Relaxed structures from a DFT study of the Σ33 (554)[1-10] symmetric tilt grain boundary in bcc W

They can include metastable forms and reference structures, such as a clean host or a free molecule. Learned potentials proposed many of the starting structures, and made any amorphous part.

One form of the boundary (W66), relaxed in r2SCAN:
66
Lattice="4.4816 0 0 -2.2408 9.1022 0 0 0 26.3805" pbc="T T T"
W 1.108 0.752 0.37
W -1.133 4.619 0.756
W 1.108 8.468 1.167
W 1.108 3.246 1.532
W -1.133 7.097 1.944
W 3.348 1.848 2.258
W 1.108 5.726 2.738
W 1.107 0.468 3.119
W 3.349 4.356 3.469
W 1.109 8.169 3.915
W 1.107 2.978 4.245
W -1.132 6.802 4.67
W 3.347 1.594 4.816
W 1.112 5.447 5.611
W 1.12 0.049 6.012
W 3.351 3.989 6.057
W 3.372 1.187 7.202
W -1.112 6.502 7.32
W 1.132 2.641 7.577
W 1.131 7.755 8.031
W 3.376 3.946 8.594
W 1.133 0.07 8.879
W 1.134 5.334 9.236
W 3.373 1.453 9.72
W -1.108 6.701 10.025
W 1.134 2.845 10.444
W 1.133 8.063 10.813
W 3.374 4.213 11.236
W 1.133 0.35 11.604
W 1.133 5.598 11.979
W 3.374 1.72 12.411
W -1.108 6.975 12.753
W 1.133 3.107 13.178
W 1.133 8.35 13.56
W 3.374 4.484 13.946
W 1.133 0.634 14.357
W 1.133 5.856 14.722
W 3.373 2.005 15.134
W -1.107 7.254 15.448
W 1.133 3.376 15.928
W 1.134 8.635 16.309
W -1.108 4.747 16.66
W 1.132 0.933 17.105
W 1.134 6.124 17.435
W 3.373 2.301 17.861
W -1.106 7.508 18.007
W 1.129 3.655 18.801
W -1.111 5.113 19.248
W 1.121 9.053 19.203
W -1.132 7.915 20.393
W 3.353 2.601 20.51
W 1.109 6.461 20.767
W 1.11 1.347 21.221
W -1.135 5.156 21.784
W 1.108 9.033 22.07
W 1.107 3.768 22.427
W -1.133 7.65 22.91
W 3.349 2.401 23.215
W 1.107 6.257 23.634
W 1.108 1.039 24.003
W -1.133 4.889 24.426
W 1.108 8.752 24.794
W 1.108 3.505 25.169
W -1.133 7.382 25.601
W 3.349 2.127 25.943
W 1.108 5.995 26.368

One form of the boundary (W136), relaxed in r2SCAN:
136
Lattice="8.9633 0 0 -2.2408 9.1022 0 0 0 27.2011" pbc="T T T"
W 3.31 5.923 0.002
W 3.31 0.695 0.415
W 7.789 0.695 0.412
W 5.551 4.55 0.787
W 1.069 4.55 0.786
W -1.173 8.405 1.158
W 3.31 8.405 1.162
W 3.31 3.177 1.577
W 7.792 3.177 1.571
W 1.071 7.026 1.963
W 5.549 7.024 1.962
W 1.069 1.795 2.345
W 5.55 1.795 2.348
W -1.171 5.639 2.738
W 3.31 5.636 2.752
W 3.311 0.424 3.127
W 7.79 0.425 3.127
W 1.077 4.275 3.533
W 5.551 4.275 3.533
W -1.174 8.13 3.846
W 3.312 8.126 3.855
W 3.311 2.911 4.346
W 7.796 2.907 4.309
W 1.069 6.741 4.685
W 5.544 6.744 4.69
W 1.069 1.536 5.038
W 5.551 1.541 5.044
W -1.162 5.345 5.481
W 3.319 5.314 5.539
W 3.309 0.179 5.885
W 7.796 0.171 5.891
W 1.064 4.01 6.247
W 5.588 4.014 6.25
W -1.173 7.826 6.372
W 3.294 7.837 6.379
W 7.825 2.699 7.248
W 1.124 1.272 7.587
W 5.604 1.262 7.586
W 1.121 6.468 7.59
W 5.605 6.463 7.582
W 3.383 2.701 7.928
W -1.066 7.842 8.795
W 3.432 7.826 8.801
W 1.18 4.015 8.926
W 5.62 4.012 8.926
W 3.412 0.173 9.285
W 7.897 0.181 9.29
W -1.077 5.318 9.634
W 3.406 5.347 9.692
W 1.172 1.541 10.135
W 5.655 1.541 10.13
W 1.173 6.746 10.482
W 5.661 6.744 10.489
W 7.895 2.914 10.827
W 3.41 2.909 10.864
W -1.066 8.127 11.32
W 3.411 8.134 11.327
W 1.165 4.277 11.641
W 5.655 4.277 11.64
W 3.413 0.427 12.046
W 7.895 0.426 12.046
W -1.069 5.638 12.422
W 3.413 5.641 12.436
W 1.173 1.797 12.826
W 5.654 1.799 12.827
W 1.171 7.026 13.212
W 5.655 7.029 13.211
W 3.413 3.179 13.603
W 7.893 3.179 13.597
W -1.067 8.408 14.012
W 3.413 8.408 14.015
W 1.172 4.553 14.387
W 5.653 4.552 14.387
W 3.413 0.697 14.762
W 7.896 0.697 14.759
W -1.07 5.925 15.172
W 3.412 5.925 15.177
W 1.173 2.078 15.563
W 5.652 2.076 15.563
W 1.172 7.307 15.949
W 5.654 7.307 15.945
W 7.894 3.463 16.338
W 3.412 3.467 16.352
W -1.068 8.677 16.728
W 3.412 8.678 16.728
W 1.172 4.827 17.134
W 5.645 4.828 17.134
W 7.896 0.972 17.446
W 3.41 0.976 17.455
W -1.073 6.196 17.91
W 3.412 6.191 17.947
W 1.178 2.358 18.291
W 5.653 2.361 18.285
W 1.172 7.561 18.645
W 5.653 7.566 18.638
W 3.403 3.788 19.14
W 7.885 3.757 19.082
W -1.073 8.931 19.491
W 3.414 8.924 19.486
W 5.659 5.092 19.847
W 1.135 5.088 19.85
W 3.429 1.266 19.98
W 7.895 1.276 19.973
W -1.103 6.403 20.849
W 1.117 2.639 21.183
W 5.602 2.634 21.191
W 1.118 7.84 21.186
W 5.598 7.83 21.187
W 3.339 6.401 21.528
W 3.291 1.276 22.402
W 7.789 1.26 22.395
W 1.102 5.091 22.526
W 5.543 5.087 22.526
W -1.174 8.921 22.891
W 3.31 8.929 22.885
W 7.8 3.784 23.235
W 3.317 3.755 23.293
W 1.068 7.561 23.731
W 5.55 7.561 23.735
W 1.062 2.358 24.09
W 5.549 2.356 24.083
W -1.172 6.189 24.428
W 3.313 6.193 24.465
W 3.312 0.968 24.928
W 7.788 0.975 24.92
W 1.068 4.825 25.24
W 5.557 4.825 25.242
W -1.172 8.676 25.647
W 3.31 8.675 25.647
W 3.309 3.461 26.036
W 7.791 3.464 26.022
W 1.068 7.304 26.428
W 5.549 7.305 26.427
W 1.067 2.073 26.812
W 5.552 2.076 26.812
W -1.17 5.923 27.197

One form of the boundary (W132), relaxed in r2SCAN:
132
Lattice="8.9633 0 0 -2.2408 9.1022 0 0 0 26.368" pbc="T T T"
W 3.363 0.695 0.364
W 7.841 0.692 0.364
W 1.12 4.551 0.76
W 5.602 4.551 0.76
W -1.122 8.408 1.156
W 3.363 8.41 1.156
W 3.364 3.173 1.541
W 7.84 3.183 1.528
W 5.594 7.033 1.943
W 1.133 7.042 1.955
W 1.122 1.79 2.257
W 5.599 1.775 2.298
W -1.122 5.659 2.721
W 3.366 5.658 2.743
W 3.363 0.411 3.122
W 7.837 0.409 3.104
W 1.122 4.293 3.464
W 5.603 4.282 3.48
W -1.121 8.114 3.88
W 3.37 8.114 3.928
W 7.833 2.909 4.229
W 3.375 2.906 4.286
W 1.111 6.76 4.676
W 5.621 6.763 4.679
W 1.11 1.53 4.84
W 5.604 1.513 4.966
W 3.367 5.344 5.548
W -1.109 5.486 5.541
W 3.352 0.07 5.936
W 7.906 0.083 5.905
W 1.082 3.978 6.066
W 5.653 3.991 6.091
W 3.378 7.796 6.691
W 7.873 2.698 7.06
W 1.176 1.247 7.257
W 5.609 6.494 7.348
W 5.657 1.247 7.447
W 1.128 6.494 7.356
W 3.391 2.698 7.644
W -1.104 7.796 8.013
W 1.172 3.991 8.613
W 5.563 3.978 8.638
W 3.424 0.083 8.799
W 7.833 0.07 8.768
W -1.114 5.344 9.156
W 3.372 5.486 9.163
W 1.122 1.513 9.738
W 5.592 1.53 9.864
W 1.139 6.763 10.025
W 5.592 6.76 10.028
W 7.857 2.906 10.418
W 3.352 2.909 10.475
W -1.112 8.114 10.776
W 3.361 8.114 10.824
W 1.122 4.282 11.224
W 5.604 4.293 11.24
W 3.356 0.409 11.6
W 7.845 0.411 11.582
W -1.116 5.658 11.961
W 3.36 5.659 11.983
W 1.117 1.775 12.406
W 5.603 1.79 12.447
W 5.615 7.042 12.749
W 1.112 7.033 12.761
W 3.359 3.183 13.176
W 7.846 3.173 13.163
W -1.118 8.41 13.548
W 3.36 8.408 13.548
W 1.12 4.551 13.944
W 5.602 4.551 13.944
W 3.359 0.692 14.34
W 7.844 0.695 14.34
W -1.118 5.919 14.712
W 3.358 5.929 14.725
W 1.128 2.069 15.127
W 5.589 2.06 15.139
W 5.601 7.312 15.441
W 1.124 7.327 15.482
W 3.357 3.444 15.927
W 7.844 3.443 15.905
W -1.115 8.693 16.288
W 3.359 8.692 16.306
W 5.6 4.809 16.648
W 1.119 4.82 16.664
W 3.353 0.988 17.112
W 7.843 0.988 17.064
W -1.111 6.193 17.413
W 3.347 6.196 17.47
W 1.102 2.339 17.863
W 5.612 2.342 17.86
W 5.613 7.572 18.024
W 1.118 7.589 18.15
W 7.832 3.616 18.725
W 3.355 3.759 18.732
W -1.183 9.02 19.089
W 3.371 9.032 19.12
W 5.641 5.124 19.25
W 1.069 5.111 19.275
W 3.345 1.306 19.875
W -1.151 6.404 20.244
W 5.547 7.855 20.441
W 1.113 2.608 20.532
W 5.595 2.608 20.54
W 1.065 7.855 20.631
W 3.331 6.404 20.828
W 7.826 1.306 21.197
W 1.159 5.124 21.822
W 5.551 5.111 21.797
W -1.111 9.032 21.952
W 3.298 9.02 21.983
W 3.35 3.616 22.347
W 7.837 3.759 22.34
W 5.6 7.589 22.922
W 1.131 7.572 23.048
W 1.13 2.342 23.212
W 5.583 2.339 23.209
W -1.135 6.196 23.602
W 3.371 6.193 23.659
W 3.362 0.988 24.008
W 7.834 0.988 23.96
W 1.119 4.809 24.424
W 5.601 4.82 24.408
W -1.122 8.692 24.766
W 3.367 8.693 24.784
W 7.838 3.444 25.145
W 3.362 3.443 25.167
W 1.119 7.312 25.631
W 5.605 7.327 25.59
W 1.107 2.06 25.933
W 5.61 2.069 25.945
W -1.124 5.929 26.347
W 3.364 5.919 26.36

The cleaved cell (W66), relaxed in r2SCAN:
66
Lattice="4.4816 0 0 -2.2408 9.1022 0 0 0 39.3806" pbc="T T F"
W 3.352 1.23 7.136
W -1.13 6.493 7.482
W 1.111 2.587 7.757
W 1.111 7.819 8.116
W 3.352 3.988 8.444
W 1.111 0.114 8.707
W 1.111 5.309 9.093
W 3.352 1.479 9.61
W -1.13 6.722 9.97
W 1.111 2.847 10.35
W 1.111 8.09 10.735
W 3.352 4.238 11.126
W 1.111 0.376 11.538
W 1.111 5.605 11.913
W 3.352 1.745 12.342
W -1.13 6.997 12.696
W 1.111 3.135 13.109
W 1.111 8.375 13.496
W 3.351 4.511 13.873
W 1.111 0.66 14.284
W 1.111 5.877 14.656
W 3.352 2.03 15.056
W -1.13 7.275 15.37
W 1.111 3.397 15.844
W 1.11 8.658 16.229
W -1.13 4.765 16.587
W 1.112 0.957 17.022
W 1.11 6.145 17.358
W 3.353 2.322 17.779
W -1.132 7.538 17.927
W 1.114 3.665 18.762
W 1.122 9.063 19.136
W -1.127 5.135 19.172
W -1.107 7.903 20.318
W 3.371 2.591 20.433
W 1.133 6.443 20.678
W 1.132 1.337 21.145
W -1.104 5.129 21.706
W 1.134 9.015 21.999
W 1.135 3.748 22.361
W -1.107 7.626 22.833
W 3.375 2.38 23.144
W 1.135 6.235 23.56
W 1.134 1.019 23.935
W -1.106 4.869 24.35
W 1.134 8.732 24.71
W 1.134 3.482 25.096
W -1.106 7.362 25.516
W 3.375 2.109 25.872
W 1.135 5.976 26.276
W 1.135 0.738 26.663
W -1.106 4.587 27.046
W 1.135 8.452 27.459
W 1.135 3.214 27.839
W -1.106 7.082 28.253
W 3.376 1.829 28.636
W 1.135 5.688 29.032
W 1.135 0.46 29.402
W 3.376 4.318 29.771
W 1.135 8.15 30.288
W 1.135 2.95 30.669
W -1.106 6.829 30.935
W 3.376 1.558 31.26
W 1.135 5.425 31.62
W 1.135 0.234 31.891
W 3.376 4.067 32.245

The cleaved cell (W66), relaxed in r2SCAN:
66
Lattice="4.4816 0 0 -2.2408 9.1022 0 0 0 39.3806" pbc="T T F"
W -1.13 8.981 6.755
W 3.352 1.192 7.428
W -1.129 6.486 7.791
W 1.112 2.601 8.127
W 1.112 7.808 8.432
W 3.353 3.948 8.814
W 1.112 0.117 9.222
W 1.112 5.315 9.444
W 3.353 1.466 10.002
W -1.129 6.701 10.344
W 1.112 2.851 10.754
W 1.112 8.082 11.135
W 3.353 4.231 11.516
W 1.112 0.369 11.964
W 1.112 5.606 12.293
W 3.353 1.745 12.732
W -1.129 6.986 13.085
W 1.112 3.135 13.495
W 1.112 8.366 13.887
W 3.353 4.505 14.257
W 1.112 0.653 14.677
W 1.113 5.873 15.044
W 3.354 2.026 15.45
W -1.128 7.271 15.76
W 1.113 3.392 16.235
W 1.112 8.656 16.626
W -1.127 4.761 16.975
W 1.114 0.955 17.425
W 1.113 6.139 17.746
W 3.355 2.323 18.177
W -1.129 7.528 18.318
W 1.116 3.666 19.138
W 1.123 9.068 19.522
W -1.125 5.137 19.56
W -1.109 7.923 20.704
W 3.37 2.603 20.828
W 1.132 6.462 21.064
W 1.131 1.35 21.544
W -1.106 5.149 22.093
W 1.132 9.031 22.391
W 1.134 3.768 22.752
W -1.108 7.643 23.223
W 3.374 2.395 23.536
W 1.134 6.253 23.946
W 1.133 1.034 24.321
W -1.107 4.884 24.736
W 1.133 8.753 25.107
W 1.134 3.489 25.481
W -1.107 7.383 25.907
W 3.375 2.121 26.268
W 1.134 5.986 26.654
W 1.134 0.752 27.081
W -1.107 4.604 27.423
W 1.134 8.472 27.863
W 1.134 3.219 28.236
W -1.107 7.095 28.63
W 3.375 1.839 29.032
W 1.134 5.704 29.386
W 1.134 0.453 29.93
W 3.375 4.354 30.158
W 1.134 8.188 30.564
W 1.134 2.94 30.95
W -1.106 6.84 31.258
W 3.375 1.622 31.589
W 1.134 5.427 31.952
W 3.375 4.108 32.626
